Relaxed surfaces of Sm2TlH2 (I4/mmm)

Miller indices refer to the conventional cell with roughly a = 4.0 Å, c = 12.1 Å. A slab's termination, or an adsorbate's site, needn't be the most stable one. Unless it was free, the lattice is the bulk crystal's, which may come from another functional.

A (103) slab (12 H, 12 Sm and 6 Tl atoms), relaxed in r2SCAN:
30
Lattice="3.9201 0 0 -1.96 8.4776 0 0 0 30.9911" pbc="T T F"
H 1.96 1.889 7.613
Tl 1.96 5.621 8.388
Sm 0 8.188 8.376
Sm 0 2.984 8.506
H 0 0.72 9.028
H 0 7.923 10.564
Tl 1.96 3.005 11.169
Sm 0 5.71 11.191
Sm 0 0.344 11.381
H 1.96 6.574 11.998
H 0 5.216 13.422
Sm 0 2.99 13.934
Tl 1.96 0.301 14.039
Sm 1.96 6.111 14.258
H 1.96 3.863 14.799
H 0 2.537 16.192
Sm 0 0.289 16.733
Tl 0 6.099 16.952
Sm 1.96 3.41 17.057
H 1.96 1.184 17.569
H 1.96 8.303 18.993
Sm 1.96 6.056 19.61
Sm 1.96 0.69 19.8
Tl 0 3.395 19.822
H 0 6.954 20.427
H 1.96 5.68 21.963
Sm 1.96 3.416 22.485
Tl 0 0.779 22.603
Sm 0 6.689 22.615
H 0 4.511 23.378

A (001) slab (6 H, 6 Sm and 3 Tl atoms), relaxed in r2SCAN with the first 7 atoms held:
15
Lattice="3.9201 0 0 0 3.9201 0 0 0 31.9396" pbc="T T F"
Sm 0 0 11.996
Tl 1.96 1.96 13.837
Sm 0 0 15.678
H 1.96 0 16.89
H 0 1.96 16.89
Sm 1.96 1.96 18.103
Tl 0 0 19.944
Tl 0 0 7.854
Sm 1.96 1.96 9.528
H 1.96 0 10.771
H 0 1.96 10.771
Sm 1.96 1.96 21.734
H 1.96 0 22.958
H 0 1.96 22.958
Sm 0 0 24.047

A (102) slab (28 H, 28 Sm and 14 Tl atoms), relaxed in r2SCAN:
70
Lattice="3.9201 0 0 0 29.027 0 0 0 27.0062" pbc="T T F"
H 0 25.088 7.628
H 0 10.783 7.744
Tl 0 28.88 7.995
Sm 1.96 26.297 8.258
Sm 1.96 11.772 8.53
Sm 0 8.708 8.823
Sm 0 23.167 8.886
Tl 1.96 6.202 9.228
H 1.96 16.97 9.328
H 1.96 24.253 9.335
H 1.96 2.601 9.388
H 1.96 9.75 9.388
Tl 1.96 20.678 9.413
Sm 0 3.548 9.858
Sm 0 18.136 9.97
Sm 1.96 0.618 10.426
Sm 1.96 14.987 10.455
Tl 0 26.919 10.824
H 0 8.755 11.049
Tl 0 12.398 10.981
H 0 16.031 10.965
H 0 1.604 11.097
H 0 23.331 11.094
Sm 1.96 9.764 11.734
Sm 1.96 24.358 11.708
Sm 0 6.621 11.976
Sm 0 21.254 12.113
Tl 1.96 4.039 12.587
H 1.96 7.657 12.631
Tl 1.96 18.586 12.628
H 1.96 0.471 12.723
H 1.96 14.949 12.686
H 1.96 22.273 12.735
Sm 0 16.023 13.324
Sm 0 1.492 13.403
Sm 1.96 27.38 13.603
Sm 1.96 12.849 13.682
H 0 6.599 14.271
H 0 13.923 14.321
H 0 28.402 14.283
Tl 0 10.286 14.379
H 0 21.216 14.375
Tl 0 24.833 14.419
Sm 1.96 7.618 14.893
Sm 1.96 22.251 15.03
Sm 0 4.514 15.298
Sm 0 19.108 15.272
H 1.96 5.541 15.912
H 1.96 27.268 15.909
H 1.96 12.842 16.042
Tl 1.96 16.474 16.025
H 1.96 20.117 15.957
Tl 1.96 1.953 16.182
Sm 0 13.885 16.551
Sm 0 28.254 16.58
Sm 1.96 10.736 17.036
Sm 1.96 25.324 17.148
Tl 0 8.194 17.593
H 0 19.122 17.618
H 0 26.271 17.619
H 0 4.619 17.671
H 0 11.902 17.678
Tl 0 22.67 17.778
Sm 1.96 5.705 18.12
Sm 1.96 20.164 18.183
Sm 0 17.1 18.476
Sm 0 2.575 18.748
Tl 1.96 29.019 19.011
H 1.96 18.089 19.262
H 1.96 3.784 19.378

A (105) slab (24 H, 24 Sm and 12 Tl atoms), relaxed in r2SCAN:
60
Lattice="3.9201 0 0 0 23.0944 0 0 0 27.899" pbc="T T F"
Tl 0 23.063 7.956
H 1.96 4.774 8.083
H 0 16.449 8.11
Sm 1.96 2.486 8.317
Sm 0 14.253 8.51
Sm 1.96 17.245 9.147
H 0 3.259 9.181
Sm 0 5.591 9.157
H 1.96 14.914 9.304
Tl 0 19.871 9.513
Tl 1.96 8.156 9.753
H 1.96 1.587 10.337
Sm 0 10.773 10.324
H 0 13.091 10.396
Sm 1.96 22.345 10.452
Sm 0 2.274 11.338
H 1.96 11.43 11.367
Sm 1.96 13.763 11.396
H 0 23.061 11.48
Tl 0 16.447 11.672
Tl 1.96 4.957 11.753
Sm 0 7.534 12.431
H 0 9.86 12.38
Sm 1.96 19.09 12.375
H 1.96 21.378 12.513
H 1.96 8.173 13.428
Sm 1.96 10.464 13.467
H 0 19.701 13.454
Sm 0 22.026 13.534
Tl 1.96 1.611 13.888
Tl 0 13.068 14.011
Sm 0 4.215 14.432
Sm 1.96 15.747 14.365
H 1.96 18.073 14.446
H 0 6.506 14.471
H 0 16.396 15.386
H 1.96 4.82 15.519
Sm 1.96 7.146 15.468
Sm 0 18.684 15.524
Tl 0 9.722 16.146
Tl 1.96 21.327 16.227
H 1.96 14.713 16.419
Sm 0 0.916 16.503
H 0 3.249 16.532
Sm 1.96 12.405 16.561
Sm 0 15.429 17.447
H 1.96 1.589 17.503
Sm 1.96 3.906 17.575
H 0 13.092 17.562
Tl 0 6.524 18.147
Tl 1.96 17.903 18.386
H 0 22.859 18.595
Sm 1.96 9.089 18.742
H 1.96 11.421 18.719
Sm 0 20.528 18.752
Sm 1.96 0.427 19.389
Sm 0 12.193 19.582
H 0 9.906 19.816
H 1.96 21.325 19.789
Tl 1.96 14.711 19.943
